Relaxed surfaces of GaAlP2 (P-4m2)

Miller indices refer to the conventional cell with roughly a = 3.9 Å, c = 5.5 Å. A slab's termination, or an adsorbate's site, needn't be the most stable one. Unless it was free, the lattice is the bulk crystal's, which may come from another functional.

A (100) slab (4 Al, 4 Ga and 8 P atoms), relaxed in r2SCAN with the first 8 atoms held:
16
Lattice="3.8667 0 0 0 5.4636 0 0 0 27.4733" pbc="T T F"
Al 1.933 2.732 10.837
P 0 4.097 10.837
Ga 0 0 12.77
P 1.933 1.367 12.77
Al 1.933 2.732 14.703
P 0 4.097 14.703
Ga 0 0 16.637
P 1.933 1.367 16.637
P 0 4.228 6.793
Al 1.933 3.103 7.376
Ga 0 5.432 8.84
P 1.933 1.344 8.904
Al 1.933 2.692 18.637
P 0 4.057 18.555
Ga 0 0.36 20.063
P 1.933 1.478 20.669

A (112) slab (7 Al, 7 Ga and 14 P atoms), relaxed in r2SCAN:
28
Lattice="5.4683 0 0 0 7.73 0 0 0 25.5362" pbc="T T F"
P 4.027 1.932 6.783
P 4.047 5.788 6.795
Al 5.157 0.002 7.395
Ga 5.161 3.852 7.397
Ga 2.821 1.928 8.832
Al 2.822 5.793 8.815
P 1.452 3.86 8.921
P 1.454 7.726 8.909
P 4.16 1.928 10.822
P 4.151 5.789 10.811
Al 0.067 3.861 10.857
Ga 0.064 7.72 10.851
Al 2.811 1.924 12.768
P 1.443 3.858 12.772
Ga 2.814 5.789 12.768
P 1.443 7.72 12.764
P 4.16 1.921 14.714
Ga 0.064 3.858 14.685
P 4.151 5.79 14.725
Al 0.067 7.718 14.679
P 1.454 3.853 16.627
P 1.452 7.719 16.615
Ga 2.821 1.921 16.704
Al 2.822 5.785 16.721
Al 5.157 3.847 18.141
Ga 5.161 7.727 18.139
P 4.047 5.79 18.742
P 4.027 1.916 18.753

A (001) slab (6 Al, 6 Ga and 12 P atoms), relaxed in r2SCAN:
24
Lattice="5.4683 0 0 0 5.4683 0 0 0 30.3309" pbc="T T F"
Ga 0 0 8.087
P 1.533 1.533 8.258
P 3.935 3.935 8.258
Al 2.734 0 9.691
Al 0 2.734 9.691
P 4.101 1.367 11.07
P 1.367 4.101 11.07
Ga 0 0 12.434
Ga 2.734 2.734 12.435
P 1.367 1.367 13.801
P 4.101 4.101 13.801
Al 2.734 0 15.165
Al 0 2.734 15.165
P 4.101 1.367 16.53
P 1.367 4.101 16.53
Ga 0 0 17.896
Ga 2.734 2.734 17.896
P 1.367 1.367 19.261
P 4.101 4.101 19.261
Al 2.734 0 20.639
Al 0 2.734 20.639
P 4.267 1.201 22.073
P 1.201 4.267 22.073
Ga 2.734 2.734 22.244

A (210) slab (14 Al, 14 Ga and 28 P atoms), relaxed in r2SCAN:
56
Lattice="8.6461 0 0 0 10.9272 0 0 0 26.0446" pbc="T T F"
P 4.923 1.966 7.094
P 6.408 3.592 7.617
Ga 0.259 10.362 7.629
P 6.806 9.516 7.666
Al 1.935 8.632 8.238
Al 3.002 2.467 8.259
P 0.784 6.692 8.495
Ga 5.383 0.159 8.644
P 0.911 1.466 8.638
Ga 5.37 5.022 9.065
Al 7.778 8.173 9.384
Al 7.704 2.76 9.486
P 3.559 9.693 9.518
P 3.339 4.186 9.743
Ga 1.579 5.642 10.407
P 6.058 6.823 10.375
Ga 1.754 0.056 10.461
P 6.112 1.371 10.529
P 8.6 4.131 11.232
Al 4.309 8.217 11.221
P 0.005 9.548 11.241
Al 4.356 2.726 11.37
P 2.578 6.88 12.139
P 2.583 1.407 12.203
Ga 6.901 5.465 12.162
Ga 6.975 10.923 12.195
Al 0.832 2.807 13.013
Al 0.897 8.271 13.032
P 5.194 9.57 12.966
P 5.181 4.107 13.078
Ga 3.401 5.459 13.85
P 7.792 6.87 13.841
Ga 3.475 0.002 13.882
P 7.798 1.416 13.905
Al 6.019 8.19 14.674
Al 6.067 2.753 14.823
P 1.724 4.085 14.804
P 1.776 9.594 14.812
P 4.263 6.835 15.516
Ga 0.15 0.178 15.638
Ga 8.622 5.519 15.584
P 4.317 1.36 15.669
P 7.036 9.649 16.302
P 6.816 4.229 16.527
Al 2.672 8.224 16.559
Al 2.598 2.709 16.66
Ga 5.005 10.486 16.98
Ga 4.992 5.622 17.401
P 0.818 6.929 17.407
P 0.946 1.228 17.549
Al 8.44 3.169 17.807
Al 7.373 7.93 17.785
P 3.57 4.053 18.379
Ga 1.47 4.898 18.416
P 3.967 9.055 18.428
P 5.452 7.43 18.951
